Relaxed crystal structures

KCu2Mg2V3O12 (C2/c), relaxed in r2SCAN+U:
{"group": "C2/c", "cell": {"a": 12.093, "b": 12.616, "c": 6.967, "beta": 112.5}, "sites": [["K", "4e", 0, 0.0073, 0.25], ["Cu", "4e", 0, 0.4953, 0.25], ["Cu", "4e", 0, 0.7326, 0.25], ["Mg", "8f", 0.2134, 0.16, 0.6225], ["V", "4e", 0, 0.2846, 0.25], ["V", "8f", 0.2343, 0.1202, 0.1187], ["O", "8f", 0.0381, 0.2086, 0.4672], ["O", "8f", 0.1088, 0.3792, 0.2671], ["O", "8f", 0.1121, 0.3894, 0.8272], ["O", "8f", 0.1544, 0.1747, 0.8751], ["O", "8f", 0.1798, 0.002, 0.612], ["O", "8f", 0.2173, 0.1867, 0.3192]]}

CuGaTeO6 (P42nm), relaxed in r2SCAN+U:
{"group": "P4_2nm", "cell": {"a": 4.545, "c": 8.996}, "sites": [["Cu", "2a", 0, 0, 0], ["Ga", "2a", 0, 0, 0.3306], ["Te", "2a", 0, 0, 0.6656], ["O", "4c", 0.1926, 0.1926, 0.5017], ["O", "4c", 0.1933, 0.1933, 0.8286], ["O", "4c", 0.1984, 0.1984, 0.1671]]}

Cu2CoSiO5 (C2/c), relaxed in r2SCAN+U:
{"group": "C2/c", "cell": {"a": 6.792, "b": 8.903, "c": 7.423, "beta": 121.81}, "sites": [["Cu", "4c", 0.25, 0.25, 0], ["Cu", "4a", 0, 0, 0], ["Co", "4b", 0, 0.5, 0], ["Si", "4e", 0, 0.2097, 0.25], ["O", "4e", 0, 0.6158, 0.25], ["O", "8f", 0.1265, 0.3158, 0.1607], ["O", "8f", 0.8077, 0.092, 0.0762]]}

Cu2NiSiO5 (C2/c), relaxed in r2SCAN+U:
{"group": "C2/c", "cell": {"a": 6.756, "b": 8.981, "c": 7.429, "beta": 122.67}, "sites": [["Cu", "4c", 0.25, 0.25, 0], ["Cu", "4a", 0, 0, 0], ["Ni", "4b", 0, 0.5, 0], ["Si", "4e", 0, 0.2166, 0.25], ["O", "4e", 0, 0.6161, 0.25], ["O", "8f", 0.1356, 0.3157, 0.1655], ["O", "8f", 0.8126, 0.0957, 0.0731]]}
